Relaxed crystal structures

Ti3B4 (Immm), relaxed in PBEsol:
{"group": "Immm", "cell": {"a": 3.022, "b": 3.226, "c": 13.651}, "sites": [["Ti", "2a", 0, 0, 0], ["Ti", "4j", 0.5, 0, 0.1854], ["B", "4i", 0, 0, 0.4356], ["B", "4j", 0.5, 0, 0.3679]]}
